Relaxed surfaces of Cs2HgInBi2 (Ibam)

Miller indices refer to the conventional cell with roughly a = 7.4 Å, b = 17.2 Å, c = 7.4 Å. A slab's termination, or an adsorbate's site, needn't be the most stable one. Unless it was free, the lattice is the bulk crystal's, which may come from another functional.

A (010) slab (8 Bi, 8 Cs, 4 Hg and 4 In atoms), relaxed in r2SCAN+rVV10:
24
Lattice="7.5375 0 0 0 7.624 0 0 0 30.2581" pbc="T T F"
Cs 3.769 1.75 8.207
Cs 0 5.874 8.207
Bi 0 2.051 9.33
Bi 3.769 5.573 9.33
Hg 1.884 0 10.912
Hg 5.653 0 10.912
In 1.884 3.812 10.92
In 5.653 3.812 10.92
Bi 3.769 2.062 12.501
Bi 0 5.562 12.501
Cs 0 1.713 13.651
Cs 3.769 5.911 13.651
Cs 3.769 2.099 16.607
Cs 0 5.525 16.607
Bi 0 1.75 17.757
Bi 3.769 5.874 17.757
In 1.884 0 19.338
In 5.653 0 19.338
Hg 1.884 3.812 19.346
Hg 5.653 3.812 19.346
Bi 3.769 1.761 20.928
Bi 0 5.863 20.928
Cs 0 2.062 22.051
Cs 3.769 5.562 22.051

A (110) slab (8 Bi, 8 Cs, 4 Hg and 4 In atoms), relaxed in r2SCAN+rVV10:
24
Lattice="7.5375 0 0 -3.7687 9.2371 0 0 0 30.269" pbc="T T F"
Hg 5.555 0.257 7.973
Cs 3.826 6.431 8.558
Bi 0.008 6.936 9.597
Cs 3.709 1.689 10.788
Bi -0.003 0.469 10.879
In 1.873 7.632 11.746
In -1.87 7.625 11.752
Cs -0.006 4.198 12.355
Bi 3.782 5.426 12.677
Bi -0.014 8.358 14.039
Cs -0.002 0.101 14.751
Hg 1.875 6.09 15.119
Hg -1.875 6.091 15.15
Cs 3.771 2.844 15.518
Bi 0.014 3.823 16.23
Bi 3.756 6.756 17.592
Cs 0.006 7.983 17.914
In 5.665 4.55 18.523
In 1.87 4.556 18.517
Bi 3.772 2.475 19.39
Cs 0.06 1.256 19.481
Bi -0.008 5.246 20.672
Cs 3.712 5.751 21.711
Hg 5.751 2.688 22.296

A (130) slab (12 Bi, 12 Cs, 6 Hg and 6 In atoms), relaxed in r2SCAN+rVV10:
36
Lattice="7.5375 0 0 -3.7687 14.1977 0 0 0 32.312" pbc="T T F"
Cs 3.806 11.484 8.451
Hg 5.552 0.344 9.388
Bi 0.005 11.409 9.538
Cs 0.006 7.672 10.57
Bi 3.781 8.597 11.468
In -1.874 10.991 11.767
In 1.871 10.998 11.764
Bi 3.762 13.24 12.054
Cs 3.7 0.087 12.515
Cs 3.779 4.944 12.691
Bi 0.005 5.457 13.828
Hg -1.867 8.018 13.882
Hg 1.872 8.022 13.87
Bi -0.009 10.509 14.123
Cs -0.013 1.717 15.03
Cs 3.764 11 15.229
Bi 3.764 2.648 15.913
In 1.878 4.987 16.157
In 5.66 4.985 16.155
Bi 3.774 7.325 16.399
Cs 0.004 13.17 17.083
Cs 0.013 8.256 17.282
Bi 3.778 13.662 18.189
Hg 1.867 1.954 18.431
Hg 5.666 1.951 18.442
Bi -0.005 4.515 18.485
Cs 3.758 5.028 19.621
Cs 3.837 9.885 19.797
Bi 0.007 10.931 20.258
In -1.895 13.18 20.545
In 1.898 13.172 20.548
Bi 3.756 1.375 20.844
Cs -0.006 2.301 21.742
Bi 3.764 12.761 22.774
Hg 1.985 9.629 22.924
Cs -0.038 12.686 23.861

A (110) slab (8 Bi, 8 Cs, 4 Hg and 4 In atoms), relaxed in r2SCAN+rVV10 with the first 8 atoms held:
24
Lattice="7.5375 0 0 -3.7687 9.2371 0 0 0 29.8413" pbc="T T F"
Cs 0 4.307 12.452
Bi 3.769 5.504 12.596
Bi 0 8.387 13.902
Cs 0 0.047 14.707
Hg -1.884 6.091 15.135
Hg 1.884 6.091 15.135
Cs 3.769 2.898 15.562
Bi 0 3.795 16.367
Hg 2.092 0.315 7.904
Hg 5.445 0.315 7.904
Cs 3.769 6.426 8.419
Bi 0 6.908 9.519
Bi 0 0.532 10.787
Cs 3.769 1.803 10.839
In -1.877 7.677 11.645
In 1.877 7.677 11.645
Bi 3.769 6.79 17.619
Cs 0 8.02 17.865
In 1.881 4.597 18.591
In 5.657 4.597 18.591
Bi 3.769 2.497 19.437
Cs 0 1.35 19.7
Bi 0 5.333 20.725
Cs 3.769 5.621 21.771

A (150) slab (16 Bi, 16 Cs, 8 Hg and 8 In atoms), relaxed in r2SCAN+rVV10:
48
Lattice="7.5375 0 0 -3.7687 20.8345 0 0 0 32.3153" pbc="T T F"
Cs 3.811 18.332 8.545
Bi 0.007 18.009 9.569
Cs 0.006 14.154 9.822
Hg 5.566 0.267 10.095
Bi 3.779 14.84 10.855
Cs 3.771 10.997 11.302
In -1.875 17.114 11.66
In 1.874 17.123 11.658
Bi 3.762 19.249 12.436
Bi 0.005 11.251 12.482
Cs -0.001 7.346 12.89
Hg -1.878 13.752 13.103
Hg 1.883 13.759 13.097
Cs -0.071 20.188 13.064
Bi 3.77 8.054 13.899
Bi -0.006 16.132 13.851
Cs 3.777 4.19 14.268
In 1.879 10.308 14.666
In 5.663 10.309 14.665
Cs 3.765 16.395 15.055
Bi 3.773 12.536 15.416
Bi 0.001 4.428 15.473
Cs -0.013 0.496 15.845
Hg 1.874 6.882 16.155
Hg 5.664 6.888 16.16
Cs 0.013 13.274 16.471
Bi -0.001 9.343 16.842
Bi 3.765 1.235 16.899
Cs 0.003 18.21 17.26
In 5.658 3.462 17.649
In 1.875 3.462 17.65
Cs 3.76 9.58 18.047
Bi 3.768 5.716 18.416
Bi 3.775 18.473 18.464
Hg 1.878 0.019 19.212
Hg 5.655 0.012 19.219
Cs 3.84 14.417 19.251
Cs 0.001 6.424 19.425
Bi -0.005 2.52 19.833
Bi 0.007 15.356 19.879
In -1.894 17.49 20.656
In 1.895 17.482 20.657
Cs 3.766 2.773 21.013
Bi -0.01 19.764 21.461
Hg 1.972 13.503 22.22
Cs 3.763 20.451 22.493
Bi 3.762 16.595 22.746
Cs -0.042 16.273 23.77

A (150) slab (24 Bi, 24 Cs, 12 Hg and 12 In atoms), relaxed in r2SCAN+rVV10:
72
Lattice="7.5375 0 0 -3.7687 20.8345 0 0 0 38.4731" pbc="T T F"
Cs 3.822 18.392 8.57
Bi 0.019 18.048 9.591
Cs 0.014 14.184 9.834
Hg 5.58 0.312 10.145
Bi 3.786 14.876 10.853
Cs 3.777 11.005 11.303
In -1.868 17.145 11.671
In 1.884 17.152 11.672
Bi 0.011 11.217 12.485
Bi 3.769 19.271 12.472
Cs 0.007 7.277 12.904
Hg -1.874 13.751 13.081
Hg 1.893 13.757 13.078
Cs -0.064 20.198 13.098
Bi 3.776 7.999 13.884
Bi 0.001 16.146 13.86
Cs 3.786 4.101 14.293
In 1.892 10.252 14.642
In 5.664 10.251 14.642
Cs 3.774 16.364 15.033
Bi 3.778 12.477 15.391
Bi 0.009 4.305 15.493
Cs -0.008 0.35 15.94
Hg 1.891 6.783 16.14
Hg 5.664 6.786 16.142
Cs 0.009 13.228 16.345
Bi 0.01 9.279 16.804
Bi 3.769 1.098 16.939
Cs 0 18.048 17.418
In 1.883 3.347 17.672
In 5.662 3.347 17.67
Cs 3.777 9.495 17.996
Bi 3.774 5.593 18.426
Bi 3.767 18.256 18.629
Cs 3.764 14.302 19.096
Hg -1.898 20.745 19.234
Hg 1.898 20.745 19.239
Cs 0.005 6.354 19.377
Bi 0.001 2.399 19.844
Bi -0.005 15.062 20.047
Cs -0.008 11.16 20.477
In -1.893 17.308 20.803
In 1.886 17.308 20.802
Cs 3.769 2.608 21.055
Bi 0 19.557 21.534
Bi 3.759 11.377 21.67
Cs 3.759 7.427 22.128
Hg -1.895 13.87 22.331
Hg 1.878 13.873 22.333
Cs 3.777 20.306 22.533
Bi 3.76 16.35 22.98
Bi -0.009 8.179 23.082
Cs -0.005 4.292 23.44
In 1.877 10.404 23.831
In 5.642 10.404 23.831
Cs -0.017 16.554 24.18
Bi 3.767 4.51 24.613
Bi -0.007 12.657 24.589
Cs 3.832 0.458 25.375
Hg 1.875 6.899 25.395
Hg 5.643 6.905 25.392
Cs 3.762 13.379 25.569
Bi -0.001 1.385 26.001
Bi 3.758 9.439 25.988
In 1.885 3.504 26.801
In 5.636 3.51 26.802
Cs -0.009 9.65 27.17
Bi -0.018 5.779 27.62
Hg -1.811 20.344 28.328
Cs 3.754 6.471 28.639
Bi 3.75 2.608 28.883
Cs -0.053 2.263 29.903

A (011) slab (8 Bi, 8 Cs, 4 Hg and 4 In atoms), relaxed in r2SCAN+rVV10:
24
Lattice="7.624 0 0 3.812 9.2194 0 0 0 28.8439" pbc="T T F"
Cs 5.797 5.301 8.27
Bi 9.64 6.214 8.333
In 7.977 8.417 9.226
Hg 3.634 8.248 9.597
Cs 1.852 2.417 9.727
Bi 5.707 1.503 10.317
Bi 5.918 7.801 11.46
Cs 9.714 6.616 12.352
In 3.83 0.799 12.63
Hg 7.627 0.863 12.705
Cs 5.933 4.06 13.301
Bi 2.124 2.977 13.808
Bi 5.5 0.104 15.036
Cs 5.503 8.241 15.542
Hg 7.621 2.218 16.139
In 3.794 2.282 16.214
Cs 9.346 5.684 16.492
Bi 5.518 4.5 17.383
Bi 1.917 1.578 18.527
Cs 5.772 0.665 19.117
Hg 7.802 4.052 19.247
In 3.459 3.883 19.618
Bi 9.42 6.087 20.511
Cs 5.639 6.999 20.574
